Relaxed structures from a DFT study of Ti in place of Hf at the 180° domain wall on (010) in polar orthorhombic (Pca21) HfO2

They can include metastable forms and reference structures, such as a clean host or a free molecule. Learned potentials proposed many of the starting structures, and made any amorphous part.

The defect with the wall at one place (Hf71O144Ti), relaxed in r2SCAN+rVV10:
216
Lattice="5.0433 5.2312 0 -5.0433 5.2312 0 -0.0006 0.0002 45.3435" pbc="T T T"
O -1.32 1.565 0.019
O 1.217 3.775 0.038
O -1.32 6.796 0.019
O 1.217 9.006 0.038
Hf 0.041 2.514 1.226
Hf -2.504 5.314 1.215
Hf 2.539 5.314 1.215
Hf 0.041 7.745 1.226
O -0.763 5.925 2.237
O 4.281 5.925 2.237
O 1.751 1.86 2.25
O 1.751 7.091 2.25
O -0.835 3.345 2.838
O -3.35 4.444 2.837
O 1.693 4.444 2.837
O -0.835 8.576 2.838
Hf -2.56 2.736 3.894
Hf 2.483 2.736 3.894
Hf -0.04 5.051 3.884
Hf -0.04 10.282 3.884
O -1.283 1.379 4.878
O -3.803 6.396 4.879
O 1.24 6.396 4.879
O -1.283 6.61 4.878
O 1.24 3.789 5.253
O -1.28 3.985 5.252
O 3.763 3.985 5.252
O 1.24 9.021 5.253
Hf -0.017 2.409 6.235
Hf -2.541 5.354 6.239
Hf 2.503 5.354 6.239
Hf -0.017 7.641 6.235
O 1.805 1.879 7.224
O -0.714 5.877 7.223
O 4.33 5.877 7.223
O 1.806 7.11 7.224
O -0.718 3.26 7.935
O -3.236 4.488 7.936
O 1.807 4.488 7.936
O -0.717 8.491 7.935
Hf -2.537 2.73 8.922
Hf 2.506 2.73 8.922
Hf -0.017 5.01 8.918
Hf -0.017 10.241 8.918
O -1.273 1.335 9.889
O -3.793 6.396 9.889
O 1.25 6.396 9.888
O -1.273 6.566 9.889
O 1.25 3.781 10.291
O -1.27 3.948 10.292
O 3.773 3.948 10.292
O 1.25 9.012 10.291
Hf -0.008 2.382 11.253
Hf -2.531 5.337 11.257
Hf 2.512 5.338 11.257
Hf -0.008 7.613 11.253
O -0.694 5.851 12.238
O 4.348 5.852 12.239
O -3.219 7.091 12.24
O 1.824 7.091 12.239
O -0.692 3.232 12.961
O -3.211 4.471 12.962
O 1.832 4.471 12.962
O -0.693 8.464 12.961
Hf -2.519 2.708 13.942
Hf 2.524 2.709 13.942
Hf 0.001 4.987 13.937
Hf 0.001 10.217 13.938
O -1.256 1.312 14.912
O -3.777 6.373 14.909
O 1.267 6.374 14.908
O -1.256 6.543 14.907
O 1.266 3.758 15.311
O -1.252 3.925 15.312
O 1.266 8.988 15.31
O -1.253 9.159 15.313
Hf 0.008 2.362 16.273
Hf -2.514 5.313 16.276
Hf 2.525 5.315 16.277
Hf 0.007 7.591 16.274
O -0.684 5.83 17.259
O 4.346 5.842 17.277
O -3.209 7.064 17.261
O 1.83 7.064 17.268
O -0.674 3.21 17.981
O -3.196 4.438 17.972
O 1.848 4.445 17.976
O -0.684 8.445 17.974
Hf -2.485 2.675 18.963
Hf 2.542 2.682 18.958
Hf 0.024 4.972 18.958
Hf 0.025 10.192 18.952
O -3.76 6.337 19.919
O 1.298 6.333 19.945
O -1.229 6.538 19.936
O -1.224 1.307 20.004
O 1.283 3.72 20.315
O -1.231 3.933 20.323
O 1.287 8.938 20.302
O -1.226 9.159 20.333
Hf 0.031 2.368 21.339
Hf -2.523 5.29 21.276
Hf 2.546 5.285 21.303
Hf 0.019 7.591 21.315
O -0.796 5.867 22.339
O -3.233 7.02 22.276
O 1.765 6.967 22.353
O 4.318 5.822 22.459
O -3.319 4.372 22.899
O 1.767 4.371 22.909
O -0.743 3.195 22.978
O -0.7 8.411 22.988
Hf 0.094 5.027 23.915
Ti 0.15 10.161 23.858
Hf -2.507 2.641 24.016
Hf 2.539 2.658 23.959
O -3.929 6.23 24.885
O -1.35 4.247 25.136
O 3.771 4.279 25.079
O 1.154 6.343 25.069
O 1.228 3.631 25.224
O 1.218 8.888 25.207
O -1.461 1.614 25.448
O -1.46 6.797 25.354
Hf -2.717 5.244 26.345
Hf 2.426 5.236 26.358
Hf -0.204 8.057 26.421
Hf -0.237 2.88 26.48
O 3.16 3.509 27.425
O -4.454 4.654 27.379
O 0.626 4.669 27.39
O -1.907 3.544 27.477
O 0.714 1.968 27.984
O -1.849 6.118 28.008
O 3.189 6.113 28.046
O 0.686 7.232 28.021
Hf -0.11 5.499 29.045
Hf -0.104 0.259 29.057
Hf 2.435 2.57 29.062
Hf 2.42 7.8 29.087
O 1.148 3.926 30.037
O 1.146 9.164 30.048
O -1.366 4.142 30.068
O 3.676 4.135 30.055
O 1.152 1.322 30.411
O -1.367 1.512 30.441
O 1.147 6.55 30.426
O -1.372 6.748 30.428
Hf -0.102 2.888 31.412
Hf -2.631 5.176 31.41
Hf 2.413 5.171 31.407
Hf -0.107 8.115 31.416
O -1.929 3.41 32.399
O 3.115 3.408 32.397
O -4.447 4.639 32.396
O 0.601 4.638 32.398
O 0.605 2.018 33.107
O -1.914 6.02 33.108
O 3.124 6.017 33.11
O 0.601 7.251 33.111
Hf -0.093 0.261 34.095
Hf 2.432 2.538 34.093
Hf -0.091 5.491 34.097
Hf 2.432 7.77 34.092
O 1.17 3.925 35.064
O -1.349 4.096 35.065
O 3.694 4.095 35.065
O 1.17 9.156 35.064
O 1.171 1.307 35.463
O -1.352 1.481 35.464
O 1.171 6.538 35.465
O -1.353 6.711 35.465
Hf -0.084 2.864 36.433
Hf -2.608 5.145 36.428
Hf 2.436 5.145 36.429
Hf -0.084 8.095 36.432
O -1.907 3.388 37.42
O 3.137 3.387 37.42
O -4.425 4.613 37.421
O 0.618 4.613 37.421
O 0.612 1.997 38.131
O -1.907 5.995 38.131
O 3.136 5.995 38.13
O 0.612 7.229 38.132
Hf -0.085 0.234 39.115
Hf -0.085 5.465 39.115
Hf -2.605 7.752 39.112
Hf 2.438 7.752 39.112
O 1.179 3.889 40.104
O -1.34 4.085 40.102
O 3.703 4.085 40.102
O 1.179 9.121 40.104
O 1.179 1.263 40.477
O -1.344 1.48 40.476
O 1.179 6.494 40.477
O -1.344 6.711 40.476
Hf -0.063 2.823 41.467
Hf -2.586 5.138 41.456
Hf 2.457 5.138 41.456
Hf -0.063 8.054 41.467
O -1.792 3.433 42.521
O 3.252 3.433 42.521
O -4.307 4.527 42.519
O 0.736 4.527 42.519
O 0.658 1.949 43.118
O -1.856 6.015 43.104
O 3.188 6.015 43.104
O 0.658 7.18 43.118
Hf 2.398 2.56 44.136
Hf -0.147 5.36 44.124
Hf 4.896 5.36 44.124
Hf 2.398 7.791 44.136
O -1.314 4.098 45.321
O 3.729 4.098 45.321
O -3.832 6.309 45.336
O 1.211 6.309 45.336

The defect with the wall at one place (Hf71O144Ti), relaxed in r2SCAN+rVV10:
216
Lattice="5.0433 5.2312 0 -5.0433 5.2312 0 -0.0006 0.0002 45.3435" pbc="T T T"
O -1.312 1.549 0.003
O 1.216 3.763 0.006
O -1.305 4.083 0.005
O 3.738 4.083 0.005
O -3.833 6.297 0.003
O 1.21 6.297 0.003
O -1.312 6.78 0.003
O 1.216 8.994 0.006
Hf 0.029 2.524 1.218
Hf -2.493 5.322 1.218
Hf 2.55 5.322 1.218
Hf 0.029 7.755 1.218
O 1.753 1.889 2.243
O -0.768 5.956 2.243
O 4.275 5.956 2.243
O 1.753 7.12 2.243
O -0.836 3.372 2.836
O -3.358 4.472 2.836
O 1.685 4.472 2.836
O -0.836 8.604 2.836
Hf -2.566 2.765 3.889
Hf 2.477 2.765 3.889
Hf -0.045 5.079 3.889
Hf -0.045 10.31 3.889
O -1.29 1.414 4.881
O -3.811 6.43 4.881
O 1.232 6.43 4.881
O -1.29 6.645 4.881
O 1.233 3.823 5.253
O -1.288 4.021 5.253
O 3.755 4.021 5.253
O 1.233 9.055 5.253
Hf -0.028 2.45 6.24
Hf -2.549 5.393 6.24
Hf 2.494 5.393 6.24
Hf -0.027 7.682 6.24
O 1.795 1.922 7.227
O -0.727 5.922 7.227
O 4.316 5.922 7.227
O 1.795 7.153 7.227
O -0.731 3.308 7.939
O -3.253 4.536 7.939
O 1.791 4.536 7.939
O -0.731 8.539 7.939
Hf -2.553 2.782 8.924
Hf 2.49 2.782 8.924
Hf -0.032 5.061 8.924
Hf -0.032 10.293 8.924
O -1.29 1.391 9.896
O -3.811 6.451 9.896
O 1.232 6.451 9.895
O -1.29 6.622 9.895
O 1.234 3.836 10.297
O -1.288 4.006 10.297
O 3.755 4.006 10.297
O 1.234 9.068 10.297
Hf -0.028 2.444 11.262
Hf -2.55 5.398 11.262
Hf 2.493 5.398 11.262
Hf -0.028 7.675 11.262
O 1.803 1.924 12.248
O -0.718 5.917 12.247
O 4.325 5.918 12.248
O 1.803 7.156 12.247
O -0.716 3.301 12.969
O -3.237 4.54 12.969
O 1.806 4.541 12.969
O -0.717 8.533 12.969
Hf -2.546 2.781 13.949
Hf 2.497 2.783 13.949
Hf -0.025 5.059 13.949
Hf -0.025 10.29 13.949
O -1.283 1.388 14.921
O -3.806 6.452 14.92
O 1.238 6.452 14.919
O -1.284 6.62 14.917
O 1.239 3.836 15.321
O -1.282 4.003 15.322
O 3.762 4.006 15.323
O 1.239 9.067 15.32
Hf -0.023 2.444 16.286
Hf -2.544 5.396 16.285
Hf 2.497 5.398 16.288
Hf -0.022 7.674 16.287
O 1.806 1.919 17.273
O -0.714 5.915 17.267
O 4.32 5.924 17.285
O 1.806 7.154 17.275
O -0.708 3.297 17.996
O -3.232 4.532 17.988
O 1.81 4.537 17.99
O -0.714 8.533 17.991
Hf -2.529 2.777 18.977
Hf 2.502 2.78 18.971
Hf -0.02 5.064 18.972
Hf -0.012 10.287 18.971
O -3.797 6.442 19.94
O 1.253 6.441 19.941
O -1.273 6.629 19.936
O -1.264 1.396 20
O 1.24 3.833 20.338
O -1.278 4.021 20.336
O 3.77 4.019 20.348
O 1.247 9.057 20.331
Hf -0.006 2.458 21.331
Hf -2.551 5.396 21.313
Hf 2.502 5.392 21.316
Hf -0.018 7.684 21.309
O 1.828 1.949 22.261
O -0.746 5.947 22.302
O 1.805 7.15 22.283
O 4.36 5.899 22.415
O -0.771 3.329 22.975
O 1.756 4.536 22.973
O -3.328 4.562 22.998
O -0.692 8.572 23.003
Ti -0.002 10.271 23.935
Hf -2.575 2.785 23.99
Hf 2.512 2.804 23.958
Hf -0.04 5.07 23.981
O -3.894 6.385 24.896
O -1.341 1.452 24.985
O 1.198 6.436 24.953
O -1.332 6.665 24.966
O 3.793 4.112 25.248
O 1.246 3.798 25.321
O -1.298 4.058 25.323
O 1.219 9.047 25.321
Hf -0.069 2.46 26.293
Hf -2.616 5.387 26.29
Hf 2.485 5.392 26.296
Hf -0.061 7.711 26.305
O 1.658 1.854 27.337
O -0.878 6.008 27.366
O 4.175 6.013 27.386
O 1.648 7.086 27.366
O -0.787 3.35 27.942
O -3.317 4.503 27.944
O 1.736 4.508 27.942
O -0.812 8.601 27.92
Hf -2.499 2.707 28.965
Hf 2.531 2.708 28.958
Hf 0.016 5.147 28.954
Hf 0.015 10.376 28.976
O -1.325 1.469 30.197
O 1.203 3.682 30.184
O -1.318 4.17 30.183
O 3.723 4.161 30.182
O -3.844 6.382 30.181
O 1.195 6.379 30.191
O -1.327 6.708 30.184
O 1.203 8.912 30.184
Hf -0.135 2.712 31.403
Hf -2.655 5.144 31.399
Hf 2.386 5.142 31.399
Hf -0.136 7.935 31.4
O -1.857 3.349 32.426
O 3.188 3.347 32.427
O 0.665 4.507 32.426
O 0.664 9.74 32.422
O 0.737 1.859 33.015
O -1.784 5.994 33.014
O 3.255 5.992 33.017
O 0.735 7.092 33.018
Hf -0.057 0.152 34.069
Hf -0.056 5.385 34.072
Hf -2.578 7.699 34.07
Hf 2.465 7.699 34.071
O 1.191 3.817 35.064
O -1.331 4.035 35.064
O 3.713 4.034 35.065
O 1.19 9.048 35.063
O -1.332 1.411 35.433
O -3.854 6.439 35.432
O 1.19 6.44 35.434
O -1.332 6.643 35.433
Hf -0.068 2.779 36.422
Hf -2.59 5.072 36.422
Hf 2.454 5.072 36.423
Hf -0.068 8.01 36.422
O -1.879 3.317 37.417
O 3.165 3.317 37.417
O 0.643 4.533 37.417
O 0.643 9.764 37.417
O 0.643 1.919 38.114
O -1.879 5.931 38.115
O 3.164 5.931 38.115
O 0.642 7.15 38.115
Hf -0.067 0.163 39.105
Hf -0.067 5.394 39.104
Hf -2.588 7.686 39.104
Hf 2.455 7.687 39.104
O 1.195 3.823 40.099
O -1.327 4.026 40.099
O 3.716 4.026 40.099
O 1.195 9.055 40.099
O -1.329 1.419 40.468
O -3.851 6.43 40.468
O 1.192 6.43 40.468
O -1.33 6.65 40.468
Hf -0.051 2.766 41.457
Hf -2.573 5.082 41.457
Hf 2.471 5.082 41.457
Hf -0.051 7.998 41.457
O -1.775 3.379 42.518
O -4.296 4.47 42.518
O 0.747 4.47 42.518
O -1.775 8.61 42.518
O 0.672 1.889 43.106
O -1.849 5.96 43.106
O 3.194 5.96 43.105
O 0.672 7.12 43.106
Hf 2.394 2.525 44.127
Hf -0.128 5.322 44.127
Hf 4.915 5.322 44.126
Hf 2.394 7.757 44.126
